Relaxed structures from a DFT study of the Σ27 (115)[1-10] symmetric tilt grain boundary in rock-salt TiN

They can include metastable forms and reference structures, such as a clean host or a free molecule. Learned potentials proposed many of the starting structures, and made any amorphous part.

One form of the boundary (30 N and 30 Ti atoms), relaxed in r2SCAN:
60
Lattice="2.9926 0 0 1.4963 7.775 0 0 0 26.8021" pbc="T T T"
Ti 2.244 0.671 0.265
N 0.748 2.121 0.637
Ti 2.244 3.536 1.102
N 3.741 4.995 1.457
Ti 2.244 6.428 1.912
N 2.244 0.095 2.315
Ti 0.748 1.547 2.663
N 2.244 2.977 3.124
Ti 3.741 4.453 3.489
N 2.244 5.888 3.905
Ti 3.741 7.387 4.292
N 0.748 0.949 4.798
Ti 2.244 2.377 5.032
N 0.748 3.788 5.624
Ti 2.244 5.135 5.834
N 2.244 5.255 7.696
Ti 0.748 3.85 8.01
N 2.244 2.408 8.305
Ti 0.748 1.062 8.9
N 3.741 7.413 9.199
Ti 2.244 5.997 9.493
N 3.741 4.501 9.967
Ti 2.244 3.08 10.4
N 0.748 1.621 10.798
Ti 2.244 0.173 11.256
N 2.244 6.526 11.623
Ti 3.741 5.082 11.993
N 2.244 3.653 12.448
Ti 0.748 2.2 12.804
N 2.244 0.77 13.269
Ti 2.244 7.104 13.666
N 3.741 5.654 14.038
Ti 2.244 4.239 14.503
N 0.748 2.78 14.858
Ti 2.244 1.347 15.313
N 2.244 7.68 15.716
Ti 3.741 6.228 16.064
N 2.244 4.798 16.525
Ti 0.748 3.322 16.89
N 2.244 1.887 17.307
Ti 0.748 0.388 17.693
N 3.741 6.826 18.199
Ti 2.244 5.398 18.433
N 3.741 3.987 19.025
Ti 2.244 2.64 19.235
N 2.244 2.52 21.097
Ti 3.741 3.925 21.411
N 2.244 5.367 21.706
Ti 3.741 6.713 22.301
N 0.748 0.362 22.6
Ti 2.244 1.778 22.894
N 0.748 3.274 23.368
Ti 2.244 4.695 23.801
N 3.741 6.154 24.199
Ti 2.244 7.602 24.657
N 2.244 1.249 25.024
Ti 0.748 2.693 25.394
N 2.244 4.122 25.849
Ti 3.741 5.575 26.205
N 2.244 7.005 26.67

One form of the boundary (30 N and 30 Ti atoms), relaxed in r2SCAN:
60
Lattice="2.9926 0 0 1.4963 7.775 0 0 0 25.6935" pbc="T T T"
N 1.496 6.344 0.217
Ti 1.496 0 0.653
N 2.993 1.431 1.089
Ti 1.496 2.877 1.477
N 2.993 4.321 1.859
Ti 1.496 5.751 2.256
N 2.993 7.185 2.687
Ti 2.993 0.841 3.146
N 1.496 2.293 3.526
Ti 2.993 3.78 3.945
N 1.496 5.182 4.29
Ti 2.993 6.567 4.663
N 2.993 0.236 5.173
Ti 1.496 1.735 5.527
N 2.993 3.161 5.852
Ti 1.496 4.107 7.076
N 2.993 5.931 7.076
Ti 1.496 7.267 7.076
N 2.993 3.161 8.3
Ti 1.496 1.735 8.626
N 2.993 0.236 8.98
Ti 2.993 6.567 9.49
N 1.496 5.182 9.862
Ti 2.993 3.78 10.207
N 1.496 2.293 10.626
Ti 2.993 0.841 11.006
N 2.993 7.185 11.465
Ti 1.496 5.751 11.897
N 2.993 4.321 12.293
Ti 1.496 2.877 12.676
N 2.993 1.431 13.063
Ti 1.496 0 13.5
N 1.496 6.344 13.936
Ti 2.993 4.898 14.324
N 1.496 3.454 14.706
Ti 2.993 2.024 15.103
N 1.496 0.59 15.534
Ti 1.496 6.934 15.993
N 2.993 5.482 16.373
Ti 1.496 3.995 16.792
N 2.993 2.593 17.137
Ti 1.496 1.208 17.51
N 1.496 7.539 18.019
Ti 2.993 6.04 18.374
N 1.496 4.614 18.699
Ti 2.993 0.508 19.923
N 1.496 1.844 19.923
Ti 2.993 3.668 19.923
N 1.496 4.614 21.147
Ti 2.993 6.04 21.472
N 1.496 7.539 21.827
Ti 1.496 1.208 22.336
N 2.993 2.593 22.709
Ti 1.496 3.995 23.054
N 2.993 5.482 23.473
Ti 1.496 6.934 23.853
N 1.496 0.59 24.312
Ti 2.993 2.024 24.743
N 1.496 3.454 25.14
Ti 2.993 4.898 25.523

One form of the boundary (62 N and 62 Ti atoms), relaxed in r2SCAN:
124
Lattice="5.9852 0 0 -1.4963 7.775 0 0 0 27.8919" pbc="T T T"
Ti 2.248 0.715 0.246
Ti 5.23 0.715 0.284
N 0.747 2.168 0.629
N 3.737 2.172 0.633
Ti 2.244 3.584 1.107
Ti 5.23 3.6 1.105
N 0.748 5.043 1.468
N 3.736 5.047 1.477
Ti -0.742 6.481 1.914
Ti 2.238 6.467 1.938
N 5.233 0.137 2.313
N 2.244 0.155 2.281
Ti 3.729 1.578 2.645
Ti 0.754 1.585 2.661
N 2.244 3.029 3.121
N 5.233 3.022 3.124
Ti 0.741 4.503 3.502
Ti 3.743 4.495 3.535
N -0.76 5.91 3.961
N 2.254 5.907 3.967
Ti 3.743 7.441 4.276
Ti 0.744 7.387 4.377
N 0.735 1.032 4.733
N 3.752 1.024 4.729
Ti 2.259 2.439 5.008
Ti 5.219 2.46 5.022
N 0.746 3.828 5.604
N 3.74 3.8 5.679
Ti 2.216 5.186 5.933
Ti -0.717 5.189 5.951
N 0.746 6.694 6.151
Ti 0.757 6.466 7.949
N -0.708 5.219 8.067
N 2.211 5.213 8.067
Ti 3.744 3.9 8.52
Ti 0.757 3.743 8.626
N 2.254 2.399 8.858
N 5.236 2.406 8.855
Ti 3.78 1.11 9.441
Ti 0.705 1.064 9.462
N 0.753 7.372 9.724
N 3.74 7.385 9.743
Ti -0.814 5.937 10.12
Ti 2.323 5.948 10.136
N 0.752 4.456 10.507
N 3.741 4.452 10.492
Ti 2.255 3.039 10.961
Ti 5.231 3.05 10.973
N 0.753 1.589 11.365
N 3.74 1.586 11.36
Ti 2.242 0.116 11.741
Ti 5.238 0.144 11.812
N -0.747 6.482 12.177
N 2.248 6.479 12.165
Ti 0.751 5.021 12.545
Ti 3.747 5.047 12.535
N 2.247 3.61 13.002
N 5.239 3.606 13.005
Ti 0.753 2.144 13.377
Ti 3.734 2.163 13.363
N 2.247 0.723 13.812
N 5.239 0.729 13.825
Ti -0.741 7.06 14.23
Ti 2.24 7.06 14.192
N 0.751 5.603 14.579
N 3.742 5.607 14.575
Ti -0.742 4.175 15.051
Ti 2.245 4.191 15.053
N 0.753 2.728 15.423
N 3.741 2.732 15.414
Ti 2.251 1.308 15.884
Ti 5.231 1.294 15.86
N 2.245 7.62 16.227
N -0.744 7.638 16.259
Ti 0.76 6.197 16.591
Ti 3.735 6.19 16.607
N 2.245 4.746 17.067
N -0.744 4.753 17.069
Ti 3.748 3.272 17.448
Ti 0.746 3.28 17.481
N 2.235 1.868 17.913
N 5.249 1.865 17.907
Ti 0.746 0.334 18.222
Ti 3.744 0.388 18.323
N 3.754 6.743 18.679
N 0.737 6.751 18.675
Ti -0.73 5.315 18.968
Ti 2.23 5.336 18.953
N 3.743 3.947 19.55
N 0.749 3.975 19.625
Ti 2.273 2.589 19.879
Ti 5.206 2.586 19.897
N 3.743 1.081 20.097
Ti 3.732 1.309 21.895
N 2.278 2.562 22.013
N 5.197 2.556 22.013
Ti 0.745 3.875 22.466
Ti 3.732 4.032 22.572
N -0.748 5.369 22.801
N 2.235 5.376 22.804
Ti 0.709 6.665 23.387
Ti 3.784 6.711 23.408
N 0.749 0.39 23.689
N 3.736 0.403 23.67
Ti 2.166 1.827 24.082
Ti 5.302 1.838 24.066
N 0.748 3.323 24.438
N 3.737 3.319 24.453
Ti -0.742 4.725 24.919
Ti 2.234 4.736 24.907
N 0.749 6.189 25.306
N 3.736 6.186 25.311
Ti 2.247 7.659 25.687
Ti -0.749 7.631 25.758
N 2.241 1.296 26.11
N 5.236 1.293 26.123
Ti 0.742 2.728 26.481
Ti 3.738 2.754 26.491
N 2.242 4.165 26.948
N -0.75 4.169 26.951
Ti 0.755 5.612 27.309
Ti 3.736 5.631 27.323
N -0.75 7.046 27.771
N 2.242 7.052 27.758

One form of the boundary (30 N and 30 Ti atoms), relaxed in r2SCAN:
60
Lattice="2.9926 0 0 1.4963 7.775 0 0 0 25.9366" pbc="T T T"
N 1.496 6.018 0.17
Ti 2.993 7.44 0.607
N 2.993 1.108 1.003
Ti 1.496 2.528 1.443
N 2.993 3.99 1.846
Ti 1.496 5.45 2.204
N 2.993 6.874 2.656
Ti 2.993 0.564 3.072
N 1.496 2.004 3.485
Ti 2.993 3.516 3.769
N 1.496 4.844 4.328
Ti 2.993 6.253 4.593
N 1.496 7.656 5.038
Ti 1.496 1.398 5.445
N 2.993 1.849 6.697
Ti 1.496 7.544 7.121
N 2.993 6.2 7.386
Ti 1.496 4.923 8.052
Ti 1.496 2.048 8.259
N 2.993 3.564 8.411
N 2.993 0.6 9.051
Ti 2.993 6.966 9.517
N 1.496 5.494 9.933
Ti 2.993 4.01 10.385
N 1.496 2.616 10.722
Ti 2.993 1.194 11.071
N 2.993 7.536 11.543
Ti 1.496 6.089 11.911
N 2.993 4.647 12.383
Ti 1.496 3.211 12.822
N 2.993 1.757 13.138
Ti 1.496 0.335 13.575
N 1.496 6.667 13.971
Ti 2.993 5.247 14.411
N 1.496 3.785 14.815
Ti 2.993 2.325 15.172
N 1.496 0.901 15.624
Ti 1.496 7.211 16.04
N 2.993 5.771 16.454
Ti 1.496 4.259 16.738
N 2.993 2.931 17.296
Ti 1.496 1.522 17.561
N 2.993 0.119 18.007
Ti 2.993 6.377 18.413
N 1.496 5.926 19.666
Ti 2.993 0.231 20.089
N 1.496 1.575 20.355
Ti 2.993 2.852 21.02
Ti 2.993 5.727 21.227
N 1.496 4.211 21.38
N 1.496 7.175 22.019
Ti 1.496 0.809 22.486
N 2.993 2.281 22.901
Ti 1.496 3.765 23.354
N 2.993 5.159 23.69
Ti 1.496 6.581 24.04
N 1.496 0.239 24.511
Ti 2.993 1.686 24.879
N 1.496 3.128 25.352
Ti 2.993 4.564 25.79

The cleaved cell (30 N and 30 Ti atoms, net moment 0.9 μB), relaxed in r2SCAN:
60
Lattice="2.9926 0 0 1.4963 7.775 0 0 0 39.8021" pbc="T T F"
N 2.247 5.096 7.453
Ti 3.743 3.925 7.822
N 2.247 2.406 8.121
Ti 0.75 1.073 8.663
N 3.743 7.412 8.918
Ti 2.247 5.995 9.133
N 3.743 4.501 9.718
Ti 2.247 3.049 10.199
N 0.75 1.609 10.561
Ti 2.247 0.166 11.001
N 2.247 6.512 11.354
Ti 3.743 5.088 11.756
N 2.247 3.66 12.21
Ti 0.75 2.194 12.555
N 2.247 0.759 13.022
Ti 2.247 7.101 13.417
N 3.743 5.656 13.792
Ti 2.247 4.233 14.243
N 0.75 2.777 14.616
Ti 2.247 1.344 15.071
N 2.247 7.679 15.466
Ti 3.743 6.226 15.819
N 2.247 4.797 16.276
Ti 0.75 3.331 16.646
N 2.247 1.89 17.057
Ti 0.75 0.389 17.449
N 3.743 6.827 17.948
Ti 2.247 5.399 18.191
N 3.743 3.991 18.777
Ti 2.247 2.64 18.987
N 2.247 2.538 20.851
Ti 3.743 3.943 21.16
N 2.247 5.382 21.452
Ti 3.743 6.728 22.052
N 0.75 0.377 22.351
Ti 2.247 1.79 22.644
N 0.75 3.289 23.117
Ti 2.247 4.714 23.554
N 3.743 6.168 23.951
Ti 2.247 7.615 24.405
N 2.247 1.259 24.773
Ti 0.75 2.702 25.144
N 2.247 4.133 25.596
Ti 3.743 5.587 25.953
N 2.247 7.012 26.427
Ti 2.247 0.673 26.821
N 0.75 2.131 27.181
Ti 2.247 3.554 27.639
N 3.743 5.006 28.001
Ti 2.247 6.43 28.486
N 2.247 0.1 28.869
Ti 0.75 1.543 29.193
N 2.247 2.988 29.642
Ti 3.743 4.452 30.031
N 2.247 5.882 30.518
Ti 3.743 7.424 30.854
N 0.75 0.978 31.326
Ti 2.247 2.419 31.537
N 0.75 3.809 32.142
Ti 2.247 5.112 32.349

The cleaved cell (30 N and 30 Ti atoms, net moment 0.9 μB), relaxed in r2SCAN:
60
Lattice="2.9926 0 0 1.4963 7.775 0 0 0 39.8021" pbc="T T F"
Ti 0.726 3.746 7.459
N 2.222 2.444 7.659
Ti 0.726 1.047 8.261
N 3.718 7.384 8.468
Ti 2.222 6.054 8.943
N 3.718 4.513 9.286
Ti 2.222 3.082 9.774
N 0.726 1.618 10.156
Ti 2.222 0.172 10.594
N 2.222 6.508 10.943
Ti 3.718 5.06 11.311
N 2.222 3.639 11.799
Ti 0.726 2.181 12.157
N 2.222 0.755 12.607
Ti 2.222 7.081 12.99
N 3.718 5.641 13.381
Ti 2.222 4.23 13.843
N 0.726 2.765 14.198
Ti 2.222 1.33 14.652
N 2.222 7.662 15.042
Ti 3.718 6.218 15.414
N 2.222 4.787 15.862
Ti 0.726 3.315 16.221
N 2.222 1.878 16.642
Ti 0.726 0.375 17.028
N 3.718 6.817 17.54
Ti 2.222 5.391 17.774
N 3.718 3.976 18.361
Ti 2.222 2.63 18.567
N 2.222 2.505 20.429
Ti 3.718 3.917 20.739
N 2.222 5.358 21.035
Ti 3.718 6.695 21.635
N 0.726 0.346 21.942
Ti 2.222 1.764 22.22
N 0.726 3.255 22.703
Ti 2.222 4.682 23.124
N 3.718 6.134 23.535
Ti 2.222 7.583 24.005
N 2.222 1.233 24.347
Ti 0.726 2.669 24.729
N 2.222 4.1 25.175
Ti 3.718 5.545 25.551
N 2.222 6.981 26.015
Ti 2.222 0.647 26.391
N 0.726 2.088 26.766
Ti 2.222 3.526 27.242
N 3.718 4.981 27.59
Ti 2.222 6.413 28.036
N 2.222 0.058 28.458
Ti 0.726 1.49 28.787
N 2.222 2.931 29.235
Ti 3.718 4.369 29.602
N 2.222 5.824 30.081
Ti 3.718 7.32 30.67
N 0.726 0.961 30.876
Ti 2.222 2.397 31.133
N 0.726 3.728 31.68
Ti 2.222 5.242 31.977
N 3.718 6.419 32.343
